Relaxed structures: P4/mmm TiAl(101) on Pca21 ZrO2(210)

4 cells of TiAl(101) on 1 of ZrO2(210), with [10-1] along [001]; the film is strained by +3.0% and +1.7% in the plane and −0.7% along its normal. The learned potential PET-MAD placed the film on the substrate, for up to three pairs of terminations. DFT then relaxed up to 6 Å on each side of the interface, with the rest of the substrate held and the rest of the film rigid, and the same atoms of each slab alone.

The interface (20 Al, 64 O, 20 Ti and 32 Zr atoms), relaxed in r2SCAN+rVV10:
136
Lattice="5.0854 0 0 0 11.4182 0 0 0 43.2" pbc="T T F"
O 1.183 0.812 7.001
O 0.908 6.383 7.018
Zr 0.156 10.696 7.672
Zr 2.077 5.038 7.835
O 1.365 9.082 7.809
O 0.933 3.413 7.988
O 3.963 8.962 7.986
O 3.45 3.358 8.082
O 3.495 0.03 8.393
Zr 2.285 1.734 8.436
Zr 0.126 7.461 8.541
O 3.485 6.183 8.729
Zr 2.652 9.583 9.414
O 0.988 5.552 9.546
O 0.963 10.987 9.49
Zr 4.877 3.674 9.686
O 1.147 2.076 10.125
O 1.335 8.084 10.239
O 3.71 1.989 10.34
O 3.888 8.02 10.437
O 3.226 4.455 10.749
Zr 2.62 6.39 10.777
Zr 5.037 0.492 11.082
O 3.323 10.703 11.05
O 0.657 3.892 11.776
Zr 2.471 2.771 11.851
Zr 0.025 8.291 12.118
O 0.736 10.186 12.122
O 1.272 6.563 12.431
O 1.272 1.2 12.611
O 3.814 6.478 12.594
O 3.814 1.115 12.774
O 3.252 8.909 13.057
Zr 2.551 10.823 13.083
O 3.252 3.834 13.387
Zr 0.008 4.964 13.371
Zr 2.551 7.206 14.172
O 0.709 8.336 14.156
Zr 0.008 1.347 14.46
O 0.709 3.261 14.486
O 1.272 11.055 14.769
O 1.272 5.692 14.949
O 3.814 10.97 14.932
O 3.814 5.607 15.112
O 3.252 1.983 15.395
Zr 2.551 3.897 15.421
O 3.252 8.326 15.725
Zr 0.008 9.456 15.709
Zr 2.551 0.28 16.51
O 0.709 1.41 16.494
Zr 0.008 5.839 16.798
O 0.709 7.753 16.824
O 1.272 4.129 17.107
O 3.814 4.044 17.271
O 1.272 10.184 17.287
O 3.814 10.099 17.451
O 3.252 6.475 17.733
Zr 2.551 8.389 17.759
Zr 0.008 2.53 18.047
O 3.252 1.4 18.063
Zr 2.551 4.772 18.849
O 0.709 5.902 18.832
Zr 0.008 10.331 19.136
O 0.709 0.827 19.163
O 1.272 8.621 19.445
O 1.272 3.258 19.625
O 3.814 8.536 19.609
O 3.809 3.159 19.825
Zr 2.543 1.453 20.105
O 3.308 10.979 20.13
O 3.258 5.817 20.449
Zr 5.054 6.967 20.393
Zr 2.519 9.229 21.158
O 0.796 10.452 21.157
O 0.767 5.266 21.443
Zr 0.036 3.388 21.474
O 1.276 1.748 21.733
O 1.221 7.746 21.895
O 3.803 1.645 21.993
O 3.755 7.606 22.153
Zr 2.416 6.015 22.552
Zr 5.069 0.098 22.714
O 3.484 4.182 22.776
O 3.424 10.156 22.773
O 0.869 3.485 23.514
Zr 2.562 2.303 23.607
Zr 4.909 7.952 23.848
O 0.786 9.711 23.78
O 1.338 0.733 24.046
O 0.939 6.24 23.963
O 3.819 0.72 24.516
O 3.518 6.378 24.48
Zr 4.712 4.68 24.619
Zr 2.481 10.491 24.613
O 3.319 3.131 25.376
O 3.555 8.812 25.354
Ti 3.84 1.258 26.514
Ti 3.7 6.997 26.577
Al 1.138 2.694 27.146
Al 1.146 5.54 27.116
Al 1.125 8.34 27.137
Ti 3.796 9.799 27.141
Ti 3.752 4.095 27.165
Al 1.245 11.256 27.162
Ti 2.226 1.266 29.279
Al 4.688 2.644 29.319
Ti 2.076 4.107 29.341
Al 4.694 5.577 29.322
Ti 2.208 6.946 29.27
Al 4.693 8.351 29.303
Al 4.709 11.285 29.306
Ti 2.101 9.793 29.364
Ti 0.543 1.249 31.609
Al 3.085 2.677 31.609
Ti 0.543 4.104 31.609
Al 3.085 5.531 31.609
Ti 0.543 6.958 31.609
Al 3.085 8.386 31.609
Ti 0.543 9.813 31.609
Al 3.085 11.24 31.609
Ti 4.003 1.247 33.877
Al 1.463 2.678 33.899
Ti 4.003 4.101 33.877
Al 1.463 5.532 33.899
Ti 4.003 6.956 33.877
Al 1.463 8.387 33.899
Ti 4.003 9.811 33.877
Al 1.463 11.241 33.899
Ti 2.376 1.248 36.122
Ti 2.376 4.103 36.122
Ti 2.376 6.957 36.122
Ti 2.376 9.811 36.122
Al 4.945 2.673 36.233
Al 4.945 5.528 36.233
Al 4.945 8.382 36.233
Al 4.945 11.237 36.233

The strained slab of P4/mmm TiAl(101) alone (20 Al and 20 Ti atoms), relaxed in r2SCAN+rVV10:
40
Lattice="5.0854 0 0 0 11.4182 0 0 0 22.4" pbc="T T F"
Al 1.131 2.572 6.583
Al 1.131 5.427 6.583
Al 1.131 8.281 6.583
Al 1.131 11.136 6.583
Ti 3.692 1.145 6.692
Ti 3.692 3.999 6.692
Ti 3.692 6.855 6.691
Ti 3.692 9.709 6.692
Ti 2.097 1.146 8.913
Al 4.643 2.573 8.903
Ti 2.097 4.001 8.914
Al 4.643 5.428 8.903
Ti 2.097 6.855 8.913
Al 4.643 8.282 8.904
Ti 2.097 9.71 8.914
Al 4.643 11.137 8.903
Ti 0.497 1.147 11.2
Al 3.04 2.574 11.2
Ti 0.497 4.001 11.2
Al 3.04 5.428 11.2
Ti 0.497 6.856 11.2
Al 3.04 8.283 11.2
Ti 0.497 9.71 11.2
Al 3.04 11.137 11.2
Ti 3.957 1.144 13.467
Al 1.417 2.575 13.49
Ti 3.957 3.999 13.467
Al 1.417 5.429 13.49
Ti 3.957 6.853 13.467
Al 1.417 8.284 13.49
Ti 3.957 9.708 13.467
Al 1.417 11.138 13.49
Ti 2.331 1.145 15.712
Ti 2.331 4 15.712
Ti 2.331 6.854 15.712
Ti 2.331 9.709 15.712
Al 4.9 2.571 15.823
Al 4.9 5.425 15.823
Al 4.9 8.28 15.823
Al 4.9 11.134 15.823
